Relaxed structures: Ca2CoC2N2

In Ca2CoC2N2, one Co atom in 4 was replaced by Al or Ga. All runs used one cell of 28 atoms, in which the atoms and the lattice relaxed.

Ca2CoC2N2 (Ibam), relaxed in r2SCAN (our DFT code):
{"group": "Ibam", "cell": {"a": 7.292, "b": 9.787, "c": 4.904}, "sites": [["C", "8j", 0.1702, 0.0759, 0], ["Ca", "8j", 0.1593, 0.3509, 0], ["Co", "4a", 0, 0, 0.25], ["N", "8j", 0.1654, 0.3758, 0.5]]}

Ca2CoC2N2 (Ibam), relaxed in PBEsol (our DFT code):
{"group": "Ibam", "cell": {"a": 7.268, "b": 9.685, "c": 4.877}, "sites": [["C", "8j", 0.1708, 0.0756, 0], ["Ca", "8j", 0.1585, 0.3505, 0], ["Co", "4a", 0, 0, 0.25], ["N", "8j", 0.1638, 0.3758, 0.5]]}

Ca2CoC2N2 (Ibam), relaxed in r2SCAN+rVV10 (our DFT code):
{"group": "Ibam", "cell": {"a": 7.288, "b": 9.715, "c": 4.893}, "sites": [["C", "8j", 0.1704, 0.0759, 0], ["Ca", "8j", 0.1587, 0.3506, 0], ["Co", "4a", 0, 0, 0.25], ["N", "8j", 0.1648, 0.376, 0.5]]}

Ca2CoC2N2 (started in Ibam), relaxed in HSE06 (our DFT code):
{"group": "C2/c", "cell": {"a": 10.99, "b": 7.265, "c": 4.887, "beta": 116.38}, "sites": [["C", "8f", 0.0738, 0.1711, 0.0737], ["Ca", "8f", 0.1496, 0.3401, 0.6496], ["Co", "4e", 0, 0, 0.25], ["N", "8f", 0.1236, 0.3338, 0.1235]]}

Ca2CoC2N2 (started in Ibam), relaxed in LDA (CP2K):
{"group": "C2/c", "cell": {"a": 10.73, "b": 7.232, "c": 4.844, "beta": 116.82}, "sites": [["C", "8f", 0.0753, 0.1698, 0.0753], ["Ca", "8f", 0.1498, 0.3424, 0.6498], ["Co", "4e", 0, 0, 0.75], ["N", "8f", 0.124, 0.3358, 0.124]]}

Al substituting for Co in Ca2CoC2N2 (Ibam), 1 in 4, relaxed in r2SCAN (our DFT code):
{"group": "C2", "cell": {"a": 10.96, "b": 7.298, "c": 10.044, "beta": 117.22}, "sites": [["Al", "2b", 0, 0.0001, 0.5], ["C", "4c", 0.0745, 0.8301, 0.9144], ["C", "4c", 0.0753, 0.1686, 0.1597], ["C", "4c", 0.078, 0.1708, 0.6758], ["C", "4c", 0.0803, 0.8311, 0.4044], ["Ca", "4c", 0.1458, 0.6592, 0.6957], ["Ca", "4c", 0.1468, 0.3397, 0.4505], ["Ca", "4c", 0.1505, 0.3442, 0.9512], ["Ca", "4c", 0.1506, 0.6565, 0.1989], ["Co", "2a", 0, 0.9999, 0], ["Co", "4c", 0.0018, 0.0005, 0.76], ["N", "4c", 0.1253, 0.6671, 0.9386], ["N", "4c", 0.1257, 0.3378, 0.6937], ["N", "4c", 0.1269, 0.6634, 0.4318], ["N", "4c", 0.1272, 0.3309, 0.1873]]}

Al substituting for Co in Ca2CoC2N2 (Ibam), 1 in 4, relaxed in PBEsol (our DFT code):
{"group": "C2", "cell": {"a": 10.857, "b": 7.278, "c": 9.983, "beta": 117.31}, "sites": [["Al", "2b", 0, 0.0001, 0.5], ["C", "4c", 0.0744, 0.8293, 0.9144], ["C", "4c", 0.0752, 0.1694, 0.1597], ["C", "4c", 0.0786, 0.1721, 0.6766], ["C", "4c", 0.0805, 0.8297, 0.4036], ["Ca", "4c", 0.1464, 0.6589, 0.6959], ["Ca", "4c", 0.1469, 0.34, 0.4506], ["Ca", "4c", 0.1507, 0.6557, 0.1988], ["Ca", "4c", 0.1508, 0.3449, 0.9514], ["Co", "2a", 0, 0, 0], ["Co", "4c", 0.0016, 0.0003, 0.7595], ["N", "4c", 0.1254, 0.6654, 0.9386], ["N", "4c", 0.1256, 0.3401, 0.6936], ["N", "4c", 0.1271, 0.3329, 0.1874], ["N", "4c", 0.1271, 0.6613, 0.4318]]}

Al substituting for Co in Ca2CoC2N2 (Ibam), 1 in 4, relaxed in r2SCAN+rVV10 (our DFT code):
{"group": "C2", "cell": {"a": 10.897, "b": 7.294, "c": 10.015, "beta": 117.29}, "sites": [["Al", "2b", 0, 0.0001, 0.5], ["C", "4c", 0.0746, 0.8299, 0.9144], ["C", "4c", 0.0753, 0.1688, 0.1597], ["C", "4c", 0.0783, 0.1711, 0.676], ["C", "4c", 0.0804, 0.8308, 0.4044], ["Ca", "4c", 0.1464, 0.6588, 0.6959], ["Ca", "4c", 0.1469, 0.34, 0.4505], ["Ca", "4c", 0.1505, 0.656, 0.1988], ["Ca", "4c", 0.1507, 0.3448, 0.9513], ["Co", "2a", 0, 0.9999, 0], ["Co", "4c", 0.002, 0.0004, 0.7599], ["N", "4c", 0.1252, 0.6665, 0.9384], ["N", "4c", 0.1258, 0.3384, 0.6936], ["N", "4c", 0.1267, 0.3317, 0.1871], ["N", "4c", 0.1268, 0.6628, 0.4319]]}

Al substituting for Co in Ca2CoC2N2 (Ibam), 1 in 4, relaxed in HSE06 (our DFT code):
{"group": "C2", "cell": {"a": 11.012, "b": 7.263, "c": 10.042, "beta": 117.06}, "sites": [["Al", "2b", 0, 0.0004, 0.5], ["C", "4c", 0.0719, 0.8292, 0.9133], ["C", "4c", 0.0723, 0.1693, 0.1581], ["C", "4c", 0.0772, 0.172, 0.677], ["C", "4c", 0.0791, 0.8303, 0.4021], ["Ca", "4c", 0.1466, 0.6602, 0.6957], ["Ca", "4c", 0.1466, 0.3391, 0.4509], ["Ca", "4c", 0.1509, 0.6565, 0.1983], ["Ca", "4c", 0.1517, 0.3438, 0.9524], ["Co", "2a", 0, 0.9997, 0], ["Co", "4c", 0.0021, 0.0005, 0.7605], ["N", "4c", 0.1246, 0.6677, 0.9378], ["N", "4c", 0.1257, 0.3377, 0.6942], ["N", "4c", 0.127, 0.3293, 0.1877], ["N", "4c", 0.127, 0.6643, 0.4314]]}

Al substituting for Co in Ca2CoC2N2 (Ibam), 1 in 4, relaxed in LDA (CP2K):
{"group": "C2", "cell": {"a": 10.75, "b": 7.236, "c": 9.889, "beta": 117.35}, "sites": [["Al", "2b", 0, 0.0001, 0.5], ["C", "4c", 0.0743, 0.8305, 0.914], ["C", "4c", 0.0752, 0.1684, 0.1602], ["C", "4c", 0.079, 0.1707, 0.6755], ["C", "4c", 0.0806, 0.8308, 0.4047], ["Ca", "4c", 0.1463, 0.6589, 0.6956], ["Ca", "4c", 0.1465, 0.3398, 0.4507], ["Ca", "4c", 0.1507, 0.6552, 0.1989], ["Ca", "4c", 0.1508, 0.3455, 0.9513], ["Co", "2a", 0, 0.0001, 0], ["Co", "4c", 0.0014, 0.0002, 0.7584], ["N", "4c", 0.1252, 0.6658, 0.9384], ["N", "4c", 0.1256, 0.3397, 0.6932], ["N", "4c", 0.1268, 0.3327, 0.1874], ["N", "4c", 0.1269, 0.6616, 0.4322]]}

Ga substituting for Co in Ca2CoC2N2 (Ibam), 1 in 4, relaxed in r2SCAN (our DFT code):
{"group": "C2", "cell": {"a": 11.002, "b": 7.265, "c": 10.152, "beta": 117.41}, "sites": [["C", "4c", 0.0748, 0.8294, 0.9163], ["C", "4c", 0.0764, 0.1699, 0.1585], ["C", "4c", 0.078, 0.1716, 0.6836], ["C", "4c", 0.0808, 0.83, 0.3967], ["Ca", "4c", 0.146, 0.6614, 0.6964], ["Ca", "4c", 0.1467, 0.3374, 0.4503], ["Ca", "4c", 0.1505, 0.6575, 0.1978], ["Ca", "4c", 0.1508, 0.343, 0.9524], ["Co", "2a", 0, 0.0009, 0], ["Co", "4c", 0.0008, 0.0003, 0.7632], ["Ga", "2b", 0, 0.9994, 0.5], ["N", "4c", 0.1246, 0.3377, 0.6934], ["N", "4c", 0.1255, 0.6659, 0.9397], ["N", "4c", 0.1271, 0.6632, 0.4317], ["N", "4c", 0.129, 0.3325, 0.1879]]}

Ga substituting for Co in Ca2CoC2N2 (Ibam), 1 in 4, relaxed in PBEsol (our DFT code):
{"group": "C2", "cell": {"a": 10.898, "b": 7.243, "c": 10.089, "beta": 117.52}, "sites": [["C", "4c", 0.0746, 0.8285, 0.9162], ["C", "4c", 0.0761, 0.1706, 0.1586], ["C", "4c", 0.0785, 0.1722, 0.6835], ["C", "4c", 0.081, 0.8294, 0.3967], ["Ca", "4c", 0.1464, 0.6608, 0.6963], ["Ca", "4c", 0.1467, 0.338, 0.4505], ["Ca", "4c", 0.1508, 0.6567, 0.198], ["Ca", "4c", 0.1512, 0.3437, 0.9524], ["Co", "2a", 0, 0.0007, 0], ["Co", "4c", 0.0009, 0.0002, 0.7629], ["Ga", "2b", 0, 0.9995, 0.5], ["N", "4c", 0.1246, 0.3396, 0.693], ["N", "4c", 0.1257, 0.6641, 0.9397], ["N", "4c", 0.1272, 0.6616, 0.4319], ["N", "4c", 0.1289, 0.3343, 0.1879]]}

Ga substituting for Co in Ca2CoC2N2 (Ibam), 1 in 4, relaxed in r2SCAN+rVV10 (our DFT code):
{"group": "C2", "cell": {"a": 10.935, "b": 7.264, "c": 10.118, "beta": 117.49}, "sites": [["C", "4c", 0.0749, 0.8291, 0.9163], ["C", "4c", 0.0763, 0.1701, 0.1585], ["C", "4c", 0.0783, 0.1718, 0.6835], ["C", "4c", 0.081, 0.8298, 0.397], ["Ca", "4c", 0.1464, 0.6609, 0.6964], ["Ca", "4c", 0.1468, 0.3379, 0.4505], ["Ca", "4c", 0.1505, 0.657, 0.1979], ["Ca", "4c", 0.151, 0.3436, 0.9524], ["Co", "2a", 0, 0.0008, 0], ["Co", "4c", 0.001, 0.0003, 0.763], ["Ga", "2b", 0, 0.9995, 0.5], ["N", "4c", 0.1247, 0.3382, 0.6931], ["N", "4c", 0.1254, 0.6653, 0.9394], ["N", "4c", 0.1268, 0.6626, 0.4318], ["N", "4c", 0.1284, 0.3332, 0.1877]]}

Ga substituting for Co in Ca2CoC2N2 (Ibam), 1 in 4, relaxed in HSE06 (our DFT code):
{"group": "C2", "cell": {"a": 11.04, "b": 7.248, "c": 10.149, "beta": 117.26}, "sites": [["C", "4c", 0.0717, 0.8285, 0.9158], ["C", "4c", 0.0732, 0.1715, 0.1564], ["C", "4c", 0.0771, 0.1735, 0.6854], ["C", "4c", 0.0791, 0.8273, 0.3924], ["Ca", "4c", 0.1475, 0.3378, 0.4509], ["Ca", "4c", 0.1479, 0.6619, 0.6974], ["Ca", "4c", 0.1508, 0.6573, 0.1967], ["Ca", "4c", 0.1516, 0.3421, 0.9538], ["Co", "2a", 0, 0.0012, 0], ["Co", "4c", 0.0004, 0.9998, 0.2377], ["Ga", "2b", 0, 0.9994, 0.5], ["N", "4c", 0.1237, 0.3381, 0.6939], ["N", "4c", 0.1248, 0.6671, 0.9387], ["N", "4c", 0.1279, 0.6634, 0.4309], ["N", "4c", 0.1291, 0.3314, 0.1887]]}

Ga substituting for Co in Ca2CoC2N2 (Ibam), 1 in 4, relaxed in LDA (CP2K):
{"group": "C2", "cell": {"a": 10.799, "b": 7.203, "c": 10.004, "beta": 117.57}, "sites": [["C", "4c", 0.0745, 0.8297, 0.9159], ["C", "4c", 0.0761, 0.1696, 0.1589], ["C", "4c", 0.079, 0.1713, 0.6834], ["C", "4c", 0.0812, 0.8302, 0.3971], ["Ca", "4c", 0.1462, 0.661, 0.6959], ["Ca", "4c", 0.1463, 0.3376, 0.4507], ["Ca", "4c", 0.1506, 0.6561, 0.1981], ["Ca", "4c", 0.1512, 0.3444, 0.9523], ["Co", "2a", 0, 0.0007, 0], ["Co", "4c", 0.0008, 0.0002, 0.7624], ["Ga", "2b", 0, 0.9995, 0.5], ["N", "4c", 0.1248, 0.3395, 0.6928], ["N", "4c", 0.1255, 0.6646, 0.9396], ["N", "4c", 0.1273, 0.6617, 0.4323], ["N", "4c", 0.1286, 0.3341, 0.1877]]}
